Relaxed structures: Zn0.5625Cd0.25Mg0.1875Te/CdSe0.875Te0.125 on GaSb(001)

Each layer is strained to the substrate's lattice, and an alloy is one quasirandom cell.

Bulk Zn0.5625Cd0.25Mg0.1875Te, strained in its (001) plane (4 Cd, 3 Mg, 16 Te and 9 Zn atoms), relaxed in r2SCAN+rVV10:
32
Lattice="8.6394 0 0 0 8.6394 0 0 0 12.9029" pbc="T T T"
Cd 4.292 0.035 0.845
Zn 0.034 0.035 0.883
Zn 0.032 4.289 0.882
Cd 4.285 4.288 0.861
Te 6.57 0.072 2.465
Te 6.577 4.239 2.451
Te 2.059 4.319 2.544
Te 2.077 0.001 2.553
Zn 2.112 2.165 4.062
Zn 6.532 2.164 4.057
Zn 2.102 6.473 4.063
Mg 6.511 6.463 4.073
Te 4.32 2.24 5.512
Te 0.004 2.155 5.643
Te 4.225 6.389 5.603
Te 0.076 6.487 5.727
Zn 0.036 0.031 7.201
Cd 4.272 0.03 7.225
Zn 0.033 4.291 7.187
Zn 4.279 4.282 7.183
Te 6.485 4.358 8.652
Te 2.143 4.246 8.774
Te 6.591 8.603 8.773
Te 2.035 0.074 8.898
Zn 2.098 2.197 10.442
Cd 6.574 2.201 10.437
Mg 2.077 6.448 10.476
Mg 6.565 6.447 10.475
Te 4.231 2.168 11.954
Te 4.323 6.475 12.035
Te 0.116 2.175 12.206
Te 0.003 6.473 12.304

A superlattice of the two layers (30 Cd, 4 Mg, 21 Se, 27 Te and 14 Zn atoms), relaxed in r2SCAN:
96
Lattice="8.6394 0 0 0 8.6394 0 0 0 38.0813" pbc="T T T"
Zn 0.026 4.307 0.848
Cd 4.296 4.306 0.819
Zn 0.036 0.007 0.909
Cd 4.271 0.011 0.869
Te 6.576 4.261 2.428
Te 6.56 0.055 2.469
Te 2.064 4.32 2.506
Te 2.069 8.632 2.576
Zn 2.11 2.177 4.048
Zn 6.531 2.172 4.024
Zn 2.103 6.454 4.06
Mg 6.514 6.461 4.069
Te 4.322 2.246 5.495
Te 8.638 2.161 5.627
Te 4.229 6.384 5.596
Te 0.074 6.481 5.721
Zn 0.032 0.033 7.187
Cd 4.269 0.034 7.209
Zn 0.029 4.289 7.184
Zn 4.282 4.281 7.176
Te 6.483 4.351 8.646
Te 2.144 4.25 8.761
Te 6.589 8.6 8.763
Te 2.033 0.076 8.886
Zn 2.095 2.204 10.426
Cd 6.57 2.196 10.431
Mg 2.089 6.447 10.454
Mg 6.567 6.437 10.452
Te 4.225 2.175 11.941
Te 4.329 6.468 12.011
Te 0.116 2.19 12.193
Te 0.008 6.459 12.276
Zn 0.032 0.032 13.736
Cd 4.298 0.031 13.718
Zn 0.035 4.293 13.795
Cd 4.28 4.291 13.755
Te 6.577 0.082 15.329
Te 2.072 0.004 15.404
Te 6.566 4.245 15.359
Te 2.071 4.328 15.466
Zn 2.132 2.141 16.947
Mg 6.498 6.491 16.944
Zn 6.526 2.158 16.951
Zn 2.109 6.513 16.957
Te 4.321 2.131 18.421
Te 0.016 2.13 18.51
Te 4.231 6.513 18.495
Te 0.057 6.514 18.579
Cd 4.207 4.297 20.187
Cd 4.31 0.025 20.297
Cd 0.11 4.301 20.26
Cd 0.011 0.024 20.37
Te 6.457 4.323 21.846
Se 2.182 0.012 21.893
Se 6.459 0.001 21.87
Se 2.182 4.31 21.894
Cd 2.181 2.158 23.447
Cd 2.17 6.483 23.43
Cd 6.458 2.085 23.503
Cd 6.47 6.56 23.514
Se 0.014 2.148 24.975
Se 4.304 2.148 25.033
Se 0.021 6.491 25.004
Se 4.298 6.491 25.027
Cd 0.005 0.017 26.536
Cd 8.638 4.302 26.514
Cd 4.321 4.322 26.558
Cd 4.314 8.636 26.579
Se 2.144 0.026 28.082
Se 6.494 0.025 28.085
Se 2.144 4.29 28.078
Se 6.495 4.29 28.08
Cd 2.089 6.483 29.56
Cd 6.553 6.474 29.577
Cd 2.172 2.151 29.661
Cd 6.469 2.16 29.678
Se 0.01 2.137 31.191
Se 4.31 2.131 31.236
Se 0.01 6.502 31.186
Te 4.311 6.496 31.237
Cd 0.075 4.322 32.681
Cd 8.634 8.638 32.769
Cd 4.327 0.081 32.936
Cd 4.234 4.224 32.851
Se 2.103 0.003 34.382
Se 6.538 0.011 34.405
Se 2.095 4.313 34.398
Te 6.536 4.305 34.42
Cd 2.071 2.15 35.927
Cd 2.084 6.485 35.935
Cd 6.555 6.571 36.049
Cd 6.577 2.064 36.072
Se 4.282 2.136 37.388
Se 4.288 6.5 37.412
Se 0.056 2.133 37.664
Se 0.035 6.501 37.661
